Relaxed structures from a DFT study of chain-C6 adsorbed on Al/Ir-terminated IrAl(110)

They can include metastable forms and reference structures, such as a clean host or a free molecule. Learned potentials proposed many of the starting structures, and made any amorphous part.

A slab (Al32C6Ir32), relaxed in rev-vdW-DF2 with the first 32 atoms held:
70
Lattice="10.4141 0 0 -3.4714 9.8185 0 0 0 22.5" pbc="T T F"
Ir 0.868 1.227 6
Al 3.471 1.227 6
Ir 6.075 1.227 6
Al 8.678 1.227 6
Al 0 3.682 6
Ir 2.603 3.682 6
Al 5.207 3.682 6
Ir 7.81 3.682 6
Ir -0.868 6.136 6
Al 1.736 6.136 6
Ir 4.339 6.136 6
Al 6.943 6.136 6
Al -1.736 8.591 6
Ir 0.868 8.591 6
Al 3.471 8.591 6
Ir 6.075 8.591 6
Al 0 0 8.126
Ir 2.603 0 8.126
Al 5.207 0 8.126
Ir 7.81 0 8.126
Ir -0.868 2.455 8.126
Al 1.736 2.455 8.126
Ir 4.339 2.455 8.126
Al 6.943 2.455 8.126
Al -1.736 4.909 8.126
Ir 0.868 4.909 8.126
Al 3.471 4.909 8.126
Ir 6.075 4.909 8.126
Ir -2.603 7.364 8.126
Al 0 7.364 8.126
Ir 2.603 7.364 8.126
Al 5.207 7.364 8.126
Ir 0.875 1.224 10.211
Al -0.002 3.683 10.243
Ir 2.609 3.676 10.211
Ir 7.802 3.68 10.196
Ir -0.869 6.145 10.196
Ir 4.317 6.136 10.198
Ir 6.067 8.613 10.198
Al 3.442 1.248 10.29
Ir 6.07 1.228 10.268
Al 8.681 1.23 10.29
Al 5.201 3.694 10.253
Al 1.734 6.133 10.29
Al 6.934 6.143 10.252
Al -1.749 8.593 10.253
Ir 0.865 8.596 10.269
Al 3.484 8.582 10.269
Ir 2.424 0.034 12.343
Ir -0.874 2.513 12.274
Ir 4.247 2.612 12.343
Ir 0.81 4.895 12.274
Ir 6.098 4.912 12.255
Ir 7.815 7.341 12.255
Al 5.091 0.082 12.356
Ir 2.75 7.339 12.351
Ir 4.412 9.688 12.351
Al 10.349 0.033 12.524
Al 1.692 2.485 12.549
Al 7.014 2.472 12.509
Al 3.418 4.96 12.524
Al 0.007 7.291 12.509
Al 5.284 7.309 12.534
Al 8.659 4.923 12.573
C 5.311 1.975 13.882
C -0.092 9.061 13.882
C 2.355 8.511 14.014
C 3.175 9.67 14.014
C 6.088 1.104 14.386
C 0.989 8.619 14.387

A slab (Al32C6Ir32), relaxed in rev-vdW-DF2 with the first 32 atoms held:
70
Lattice="10.4141 0 0 -3.4714 9.8185 0 0 0 22.5" pbc="T T F"
Ir 0.868 1.227 6
Al 3.471 1.227 6
Ir 6.075 1.227 6
Al 8.678 1.227 6
Al 0 3.682 6
Ir 2.603 3.682 6
Al 5.207 3.682 6
Ir 7.81 3.682 6
Ir -0.868 6.136 6
Al 1.736 6.136 6
Ir 4.339 6.136 6
Al 6.943 6.136 6
Al -1.736 8.591 6
Ir 0.868 8.591 6
Al 3.471 8.591 6
Ir 6.075 8.591 6
Al 0 0 8.126
Ir 2.603 0 8.126
Al 5.207 0 8.126
Ir 7.81 0 8.126
Ir -0.868 2.455 8.126
Al 1.736 2.455 8.126
Ir 4.339 2.455 8.126
Al 6.943 2.455 8.126
Al -1.736 4.909 8.126
Ir 0.868 4.909 8.126
Al 3.471 4.909 8.126
Ir 6.075 4.909 8.126
Ir -2.603 7.364 8.126
Al 0 7.364 8.126
Ir 2.603 7.364 8.126
Al 5.207 7.364 8.126
Ir 6.081 1.222 10.198
Ir 2.6 3.692 10.221
Al 5.215 3.674 10.245
Ir 7.841 3.658 10.218
Ir -0.866 6.116 10.228
Ir 4.354 6.129 10.197
Al -1.719 8.602 10.246
Ir 0.882 8.597 10.193
Al 3.491 8.583 10.237
Ir 6.112 8.575 10.234
Ir 0.84 1.215 10.253
Al 3.477 1.23 10.289
Al 8.668 1.201 10.272
Al 0.024 3.686 10.265
Al 1.76 6.13 10.285
Al 6.935 6.127 10.287
Ir 4.403 2.467 12.287
Ir 6.051 4.84 12.278
Ir -2.462 7.393 12.327
Ir 2.694 7.383 12.274
Ir -0.771 9.696 12.326
Ir 4.318 9.768 12.269
Ir -0.737 2.49 12.368
Ir 0.985 4.82 12.388
Al 8.552 4.925 12.42
Al 0.177 7.298 12.368
Al 1.872 2.348 12.461
Al 6.979 2.409 12.498
Al 5.28 7.327 12.495
Al 5.237 0.005 12.564
Al 10.266 0.081 12.628
Al 3.511 4.914 12.576
C -0.546 3.772 13.818
C -2.283 9.13 13.816
C -0.202 4.895 14.403
C -1.72 8.069 14.362
C -1.047 7.135 15.049
C -0.499 6.005 15.106

A slab (Al32C6Ir32), relaxed in rev-vdW-DF2 with the first 32 atoms held:
70
Lattice="10.4141 0 0 -3.4714 9.8185 0 0 0 22.5" pbc="T T F"
Ir 0.868 1.227 6
Al 3.471 1.227 6
Ir 6.075 1.227 6
Al 8.678 1.227 6
Al 0 3.682 6
Ir 2.603 3.682 6
Al 5.207 3.682 6
Ir 7.81 3.682 6
Ir -0.868 6.136 6
Al 1.736 6.136 6
Ir 4.339 6.136 6
Al 6.943 6.136 6
Al -1.736 8.591 6
Ir 0.868 8.591 6
Al 3.471 8.591 6
Ir 6.075 8.591 6
Al 0 0 8.126
Ir 2.603 0 8.126
Al 5.207 0 8.126
Ir 7.81 0 8.126
Ir -0.868 2.455 8.126
Al 1.736 2.455 8.126
Ir 4.339 2.455 8.126
Al 6.943 2.455 8.126
Al -1.736 4.909 8.126
Ir 0.868 4.909 8.126
Al 3.471 4.909 8.126
Ir 6.075 4.909 8.126
Ir -2.603 7.364 8.126
Al 0 7.364 8.126
Ir 2.603 7.364 8.126
Al 5.207 7.364 8.126
Ir 0.868 1.233 10.2
Ir 6.111 1.202 10.223
Ir 2.569 3.706 10.223
Ir 7.811 3.676 10.2
Ir -0.872 6.14 10.225
Ir 4.335 6.135 10.2
Ir 0.874 8.593 10.2
Ir 6.081 8.587 10.225
Al 3.485 1.245 10.255
Al 8.677 1.22 10.28
Al 0.003 3.689 10.279
Al 5.195 3.664 10.255
Al 1.731 6.132 10.28
Al 6.934 6.122 10.263
Al -1.725 8.605 10.263
Al 3.478 8.596 10.279
Ir 2.634 0.041 12.264
Ir -0.866 2.455 12.27
Ir 4.34 2.454 12.275
Ir 6.046 4.866 12.263
Ir -2.601 7.364 12.292
Ir 2.606 7.364 12.27
Al 0.04 0.042 12.434
Ir 7.734 0.055 12.401
Ir 0.951 4.852 12.401
Al 8.642 4.866 12.434
Al 5.182 7.313 12.435
Al 0.03 7.413 12.434
Al 5.187 0.03 12.557
Al 1.774 2.443 12.558
Al 6.908 2.465 12.557
Al 3.496 4.878 12.558
C -0.046 5.559 13.942
C 5.264 9.168 13.942
C -2.069 6.996 14.422
C 7.293 7.74 14.422
C -0.96 6.211 14.551
C 6.183 8.523 14.551

A slab (Al32C6Ir32), relaxed in rev-vdW-DF2 with the first 32 atoms held:
70
Lattice="10.4141 0 0 -3.4714 9.8185 0 0 0 22.5" pbc="T T F"
Ir 0.868 1.227 6
Al 3.471 1.227 6
Ir 6.075 1.227 6
Al 8.678 1.227 6
Al 0 3.682 6
Ir 2.603 3.682 6
Al 5.207 3.682 6
Ir 7.81 3.682 6
Ir -0.868 6.136 6
Al 1.736 6.136 6
Ir 4.339 6.136 6
Al 6.943 6.136 6
Al -1.736 8.591 6
Ir 0.868 8.591 6
Al 3.471 8.591 6
Ir 6.075 8.591 6
Al 0 0 8.126
Ir 2.603 0 8.126
Al 5.207 0 8.126
Ir 7.81 0 8.126
Ir -0.868 2.455 8.126
Al 1.736 2.455 8.126
Ir 4.339 2.455 8.126
Al 6.943 2.455 8.126
Al -1.736 4.909 8.126
Ir 0.868 4.909 8.126
Al 3.471 4.909 8.126
Ir 6.075 4.909 8.126
Ir -2.603 7.364 8.126
Al 0 7.364 8.126
Ir 2.603 7.364 8.126
Al 5.207 7.364 8.126
Ir 6.069 1.236 10.191
Al 8.662 1.239 10.239
Ir 0.845 1.261 10.215
Ir 2.554 3.717 10.227
Al 5.186 3.697 10.234
Ir 7.8 3.684 10.191
Ir -0.833 6.128 10.241
Ir 4.29 6.171 10.227
Al -1.738 8.593 10.23
Ir 0.887 8.56 10.241
Ir 6.036 8.602 10.216
Al 3.467 1.229 10.272
Al -0.022 3.691 10.272
Al 1.724 6.144 10.349
Al 6.939 6.14 10.272
Al 3.455 8.609 10.272
Ir 7.662 0.157 12.3
Ir 4.309 2.538 12.259
Ir 9.349 2.543 12.3
Ir 5.986 4.91 12.259
Ir -2.615 7.44 12.257
Ir -0.943 9.804 12.257
Al 10.37 0.031 12.396
Al 5.055 0.117 12.498
Al 1.821 2.391 12.496
Ir 0.685 4.806 12.453
Al 3.398 4.961 12.495
Al 8.518 5.013 12.499
Al 5.296 7.304 12.497
Ir 2.64 7.57 12.454
Al 6.834 2.532 12.59
Al -0.007 7.369 12.554
C 0.39 3.377 13.859
C 3.89 8.324 13.858
C -0.169 2.346 14.437
C 4.676 9.196 14.435
C 8.995 0.231 15.042
C 9.722 1.262 15.043

A slab (Al32C6Ir32), relaxed in rev-vdW-DF2 with the first 32 atoms held:
70
Lattice="10.4141 0 0 -3.4714 9.8185 0 0 0 22.5" pbc="T T F"
Ir 0.868 1.227 6
Al 3.471 1.227 6
Ir 6.075 1.227 6
Al 8.678 1.227 6
Al 0 3.682 6
Ir 2.603 3.682 6
Al 5.207 3.682 6
Ir 7.81 3.682 6
Ir -0.868 6.136 6
Al 1.736 6.136 6
Ir 4.339 6.136 6
Al 6.943 6.136 6
Al -1.736 8.591 6
Ir 0.868 8.591 6
Al 3.471 8.591 6
Ir 6.075 8.591 6
Al 0 0 8.126
Ir 2.603 0 8.126
Al 5.207 0 8.126
Ir 7.81 0 8.126
Ir -0.868 2.455 8.126
Al 1.736 2.455 8.126
Ir 4.339 2.455 8.126
Al 6.943 2.455 8.126
Al -1.736 4.909 8.126
Ir 0.868 4.909 8.126
Al 3.471 4.909 8.126
Ir 6.075 4.909 8.126
Ir -2.603 7.364 8.126
Al 0 7.364 8.126
Ir 2.603 7.364 8.126
Al 5.207 7.364 8.126
Ir 0.845 1.243 10.215
Al 3.465 1.239 10.244
Ir 6.07 1.226 10.209
Ir 2.594 3.687 10.201
Ir 7.834 3.694 10.247
Ir -0.9 6.143 10.235
Al 1.723 6.147 10.242
Ir 4.332 6.129 10.202
Ir 0.856 8.598 10.195
Ir 6.079 8.605 10.225
Al 8.656 1.227 10.253
Al 0.008 3.698 10.293
Al 5.201 3.679 10.279
Al 6.926 6.121 10.253
Al -1.725 8.594 10.286
Al 3.456 8.595 10.275
Ir 2.638 0.07 12.271
Ir 7.746 0.102 12.347
Ir 4.285 2.454 12.283
Ir 0.904 4.971 12.276
Ir 5.981 5.023 12.34
Ir 7.669 7.346 12.327
Ir 2.534 7.378 12.275
Ir 9.409 2.386 12.354
Al 5.049 7.444 12.425
Al -3.34 9.793 12.434
Al 1.684 2.497 12.513
Al 6.817 2.553 12.463
Al -0.06 7.403 12.479
Al 5.198 0.014 12.574
Al -1.571 4.794 12.633
Al 3.453 4.919 12.56
C 9.227 0.992 13.798
C 7.47 5.597 13.774
C 7.203 6.696 14.473
C 9.489 0.168 14.771
C 6.797 7.708 15.209
C 6.368 8.891 15.4
